Relaxed surfaces of BFe6Ga2 (Fm-3m)

Miller indices refer to the conventional cell with roughly a = 7.5 Å. A slab's termination, or an adsorbate's site, needn't be the most stable one. Unless it was free, the lattice is the bulk crystal's, which may come from another functional.

A (111) slab (2 B, 12 Fe and 4 Ga atoms, net moment 30.3 μB), relaxed in r2SCAN:
18
Lattice="5.3092 0 0 -2.6546 4.5979 0 0 0 20.7679" pbc="T T F"
Ga 2.655 1.533 6.887
Fe 0 1.636 7.096
Fe -1.238 3.78 7.096
Fe 1.238 3.78 7.096
B 0 0 8.163
Ga 0 3.065 9.287
Fe 1.398 0.807 9.375
Fe 3.912 0.807 9.375
Fe 2.655 2.984 9.375
Fe 2.655 0.081 11.393
Fe 1.398 2.258 11.393
Fe 3.912 2.258 11.393
Ga 0 0 11.481
B 0 3.065 12.604
Fe 0 1.429 13.672
Fe -1.417 3.883 13.672
Fe 1.417 3.883 13.672
Ga 2.655 1.533 13.881

A (111) slab with N added as an adsorbate (6 B, 36 Fe, 12 Ga and 1 N atoms, net moment 90.8 μB), relaxed in r2SCAN with the first 27 atoms held:
55
Lattice="0 9.1958 0 -7.9638 4.5979 0 0 0 20.7679" pbc="T T F"
Ga -2.655 1.533 5.637
Ga -5.309 6.131 5.637
Ga 0 6.131 5.637
Fe 0 1.636 5.846
Fe -6.547 3.78 5.846
Fe -4.072 3.78 5.846
Fe -1.238 3.78 5.846
Fe -2.655 6.234 5.846
Fe -6.726 8.378 5.846
Fe -3.892 8.378 5.846
Fe -1.417 8.378 5.846
Fe -5.309 10.832 5.846
B 0 0 6.913
B -2.655 4.598 6.913
B -5.309 9.196 6.913
Ga -5.309 3.065 8.037
Ga 0 3.065 8.037
Ga -2.655 7.663 8.037
Fe -1.398 0.807 8.125
Fe -2.655 2.984 8.125
Fe -6.566 5.405 8.125
Fe -4.052 5.405 8.125
Fe -1.257 5.405 8.125
Fe -5.309 7.582 8.125
Fe 0 7.582 8.125
Fe -6.707 10.003 8.125
Fe -3.912 10.003 8.125
Fe -3.936 2.272 10.145
Fe -1.409 2.256 10.143
Fe -5.306 4.69 10.143
Fe 0 4.652 10.144
Fe -1.25 6.848 10.143
Fe -6.555 6.854 10.143
Fe -4.029 6.87 10.144
Fe -2.658 9.288 10.143
Fe -6.715 11.446 10.143
Ga -2.655 4.598 10.225
Ga -5.31 9.196 10.225
Ga 0 0 10.274
B 0 3.019 11.353
B -5.35 3.089 11.353
B -2.615 7.686 11.353
Fe -1.423 3.849 12.4
Fe -3.921 3.906 12.402
Fe -2.623 6.04 12.401
Fe -6.542 8.448 12.401
Fe -4.045 8.504 12.4
Fe -5.343 10.639 12.402
Fe -0.001 1.462 12.582
Ga -2.725 1.573 12.555
Fe -6.699 3.868 12.581
Ga -0.001 6.05 12.555
Ga -5.24 6.172 12.555
Fe -1.266 8.466 12.582
N -0.001 0 13.694

A (111) slab with O added as an adsorbate (6 B, 36 Fe, 12 Ga and 1 O atoms, net moment 91.4 μB), relaxed in r2SCAN with the first 27 atoms held:
55
Lattice="0 9.1958 0 -7.9638 4.5979 0 0 0 20.7679" pbc="T T F"
Ga -2.655 1.533 5.637
Ga -5.309 6.131 5.637
Ga 0 6.131 5.637
Fe 0 1.636 5.846
Fe -6.547 3.78 5.846
Fe -4.072 3.78 5.846
Fe -1.238 3.78 5.846
Fe -2.655 6.234 5.846
Fe -6.726 8.378 5.846
Fe -3.892 8.378 5.846
Fe -1.417 8.378 5.846
Fe -5.309 10.832 5.846
B 0 0 6.913
B -2.655 4.598 6.913
B -5.309 9.196 6.913
Ga -5.309 3.065 8.037
Ga 0 3.065 8.037
Ga -2.655 7.663 8.037
Fe -1.398 0.807 8.125
Fe -2.655 2.984 8.125
Fe -6.566 5.405 8.125
Fe -4.052 5.405 8.125
Fe -1.257 5.405 8.125
Fe -5.309 7.582 8.125
Fe 0 7.582 8.125
Fe -6.707 10.003 8.125
Fe -3.912 10.003 8.125
Fe -3.941 2.275 10.132
Fe 0 4.645 10.133
Fe -4.023 6.873 10.133
Fe -1.413 2.252 10.152
Ga -2.654 4.598 10.227
Fe -5.307 4.695 10.153
Fe -6.55 6.85 10.152
Fe -1.244 6.846 10.152
Ga -5.309 9.196 10.227
Fe -2.656 9.293 10.152
Fe -6.72 11.444 10.153
Ga 0 0 10.261
B 0 3.023 11.35
B -2.618 7.684 11.35
B -5.344 3.085 11.35
Fe -1.439 3.815 12.394
Fe -3.939 3.936 12.394
Fe -2.584 6.041 12.393
Fe -6.524 8.413 12.393
Fe -4.024 8.534 12.394
Fe -5.378 10.639 12.394
Fe 0 1.49 12.591
Ga -2.77 1.599 12.563
Fe -6.673 3.852 12.591
Ga 0.001 5.996 12.563
Ga -5.193 6.197 12.563
Fe -1.291 8.45 12.591
O 0.001 0 13.744

A (111) slab (6 B, 36 Fe and 12 Ga atoms, net moment 91.2 μB), relaxed in r2SCAN with the first 27 atoms held:
54
Lattice="0 9.1958 0 -7.9638 4.5979 0 0 0 20.7679" pbc="T T F"
Ga -2.655 1.533 5.637
Ga -5.309 6.131 5.637
Ga 0 6.131 5.637
Fe 0 1.636 5.846
Fe -6.547 3.78 5.846
Fe -4.072 3.78 5.846
Fe -1.238 3.78 5.846
Fe -2.655 6.234 5.846
Fe -6.726 8.378 5.846
Fe -3.892 8.378 5.846
Fe -1.417 8.378 5.846
Fe -5.309 10.832 5.846
B 0 0 6.913
B -2.655 4.598 6.913
B -5.309 9.196 6.913
Ga -5.309 3.065 8.037
Ga 0 3.065 8.037
Ga -2.655 7.663 8.037
Fe -1.398 0.807 8.125
Fe -2.655 2.984 8.125
Fe -6.566 5.405 8.125
Fe -4.052 5.405 8.125
Fe -1.257 5.405 8.125
Fe -5.309 7.582 8.125
Fe 0 7.582 8.125
Fe -6.707 10.003 8.125
Fe -3.912 10.003 8.125
Fe -3.91 2.258 10.145
Fe -1.398 2.258 10.146
Fe -5.309 4.68 10.146
Fe 0 4.68 10.145
Fe -6.565 6.856 10.146
Fe -4.053 6.856 10.145
Fe -1.256 6.855 10.146
Fe -2.654 9.278 10.146
Fe -6.707 11.453 10.146
Ga 0 0 10.231
Ga -2.654 4.598 10.234
Ga -5.309 9.196 10.234
B -5.307 3.064 11.355
B 0 3.066 11.355
B -2.655 7.663 11.355
Fe 0 1.428 12.425
Fe -6.726 3.883 12.425
Fe -3.894 3.886 12.428
Fe -1.418 3.88 12.428
Fe -2.651 6.027 12.428
Fe -6.545 8.478 12.428
Fe -4.069 8.484 12.428
Fe -1.237 8.481 12.425
Fe -5.312 10.625 12.428
Ga -2.656 1.534 12.654
Ga -5.306 6.131 12.654
Ga 0.001 6.128 12.654
